Relaxed structures: Ru(0001) on TiO2(101) (rutile structure)

The metal film is strained to fit the substrate, and the learned potential PET-MAD placed it. DFT then relaxed the substrate's upper half and the film's two nearest planes, with the rest of the film rigid.

The substrate's slab alone (64 O and 32 Ti atoms), relaxed in r2SCAN+rVV10:
96
Lattice="-5.4516 4.5833 0 -10.9033 -9.1667 0 0 0 28.0836" pbc="T T F"
O -9.826 -5.907 5.5
O -12.551 -5.552 5.5
O -7.1 -5.551 5.5
O -9.826 -1.323 5.5
O -4.374 -1.323 5.5
O -7.1 -0.968 5.5
O -1.648 -0.968 5.5
O -4.374 3.26 5.5
Ti -11.277 -6.633 6.308
Ti -14.002 -4.825 6.308
Ti -8.551 -4.825 6.308
Ti -11.277 -2.05 6.308
Ti -5.825 -2.05 6.308
Ti -8.551 -0.242 6.308
Ti -3.099 -0.242 6.308
Ti -5.825 2.534 6.308
O -10.203 -8.261 6.947
O -10.203 -3.677 6.947
O -4.751 -3.677 6.947
O -12.928 -3.198 6.947
O -7.477 -3.198 6.947
O -4.751 0.906 6.947
O -7.477 1.386 6.947
O -2.025 1.386 6.947
O -11.411 -5.957 7.987
O -14.137 -5.501 7.987
O -8.685 -5.501 7.987
O -11.411 -1.374 7.987
O -5.959 -1.374 7.987
O -8.685 -0.917 7.987
O -3.234 -0.917 7.987
O -5.959 3.21 7.987
Ti -13.013 -7.032 8.649
Ti -15.739 -4.426 8.648
Ti -10.287 -4.426 8.648
Ti -13.013 -2.449 8.649
Ti -7.561 -2.449 8.649
Ti -10.287 0.157 8.648
Ti -4.836 0.157 8.648
Ti -7.561 2.135 8.649
O -11.8 -8.27 9.462
O -11.8 -3.686 9.462
O -6.348 -3.686 9.462
O -14.526 -3.189 9.462
O -9.074 -3.189 9.462
O -6.348 0.897 9.462
O -9.074 1.395 9.462
O -3.622 1.395 9.462
O -12.991 -5.986 10.417
O -7.539 -5.986 10.417
O -10.265 -5.472 10.417
O -7.539 -1.403 10.417
O -2.087 -1.403 10.417
O -10.265 -0.889 10.417
O -4.813 -0.889 10.417
O -4.813 3.695 10.417
Ti -9.06 -6.717 11.237
Ti -11.786 -4.74 11.237
Ti -6.335 -4.74 11.237
Ti -9.06 -2.134 11.237
Ti -3.609 -2.134 11.237
Ti -6.335 -0.157 11.237
Ti -0.883 -0.157 11.237
Ti -3.609 2.449 11.237
O -10.66 -7.791 11.9
O -13.385 -3.667 11.9
O -7.934 -3.667 11.9
O -10.66 -3.208 11.9
O -5.208 -3.208 11.9
O -7.934 0.917 11.9
O -2.482 0.917 11.9
O -5.208 1.375 11.9
O -14.595 -5.969 12.939
O -9.143 -5.969 12.939
O -11.869 -5.489 12.939
O -9.143 -1.385 12.939
O -3.691 -1.385 12.939
O -11.869 -0.906 12.939
O -6.417 -0.906 12.939
O -6.417 3.677 12.939
Ti -10.793 -7.117 13.58
Ti -13.519 -4.341 13.58
Ti -8.067 -4.341 13.58
Ti -10.793 -2.533 13.58
Ti -5.341 -2.533 13.58
Ti -8.067 0.242 13.58
Ti -2.616 0.242 13.58
Ti -5.341 2.05 13.58
O -12.245 -7.843 14.387
O -14.971 -3.615 14.387
O -9.519 -3.615 14.387
O -12.245 -3.26 14.387
O -6.793 -3.26 14.387
O -9.519 0.968 14.387
O -4.068 0.968 14.387
O -6.793 1.324 14.387

The strained film alone (60 Ru atoms), relaxed in r2SCAN+rVV10:
60
Lattice="-5.4516 4.5833 0 -10.9033 -9.1667 0 0 0 28.0836" pbc="T T F"
Ru -9.964 -6.803 16.786
Ru -12.508 -5.887 16.786
Ru -15.053 -4.97 16.786
Ru -7.784 -4.97 16.786
Ru -10.328 -4.053 16.786
Ru -12.872 -3.137 16.786
Ru -5.603 -3.137 16.786
Ru -8.147 -2.22 16.786
Ru -10.691 -1.303 16.786
Ru -3.423 -1.303 16.786
Ru -5.967 -0.387 16.786
Ru -8.511 0.53 16.786
Ru -1.242 0.53 16.786
Ru -3.786 1.447 16.786
Ru -6.33 2.363 16.786
Ru -10.574 -8.302 18.793
Ru -8.393 -6.469 18.793
Ru -10.937 -5.552 18.793
Ru -13.482 -4.635 18.793
Ru -6.213 -4.635 18.793
Ru -8.757 -3.719 18.793
Ru -11.301 -2.802 18.794
Ru -4.032 -2.802 18.793
Ru -6.576 -1.885 18.793
Ru -9.12 -0.969 18.793
Ru -1.851 -0.969 18.793
Ru -4.396 -0.052 18.793
Ru -6.94 0.864 18.793
Ru -2.215 1.781 18.793
Ru -4.759 2.698 18.793
Ru -9.961 -6.808 20.881
Ru -12.505 -5.891 20.881
Ru -15.049 -4.974 20.881
Ru -7.78 -4.974 20.881
Ru -10.325 -4.058 20.881
Ru -12.869 -3.141 20.881
Ru -5.6 -3.141 20.881
Ru -8.144 -2.224 20.881
Ru -10.688 -1.308 20.881
Ru -3.419 -1.308 20.881
Ru -5.963 -0.391 20.881
Ru -8.507 0.526 20.881
Ru -1.239 0.526 20.881
Ru -3.783 1.442 20.881
Ru -6.327 2.359 20.881
Ru -10.567 -8.335 23.009
Ru -8.386 -6.502 23.009
Ru -10.93 -5.585 23.009
Ru -13.474 -4.669 23.009
Ru -6.206 -4.669 23.009
Ru -8.75 -3.752 23.009
Ru -11.294 -2.835 23.009
Ru -4.025 -2.835 23.009
Ru -6.569 -1.919 23.009
Ru -9.113 -1.002 23.009
Ru -1.844 -1.002 23.009
Ru -4.388 -0.085 23.009
Ru -6.932 0.831 23.009
Ru -2.208 1.748 23.009
Ru -4.752 2.665 23.009
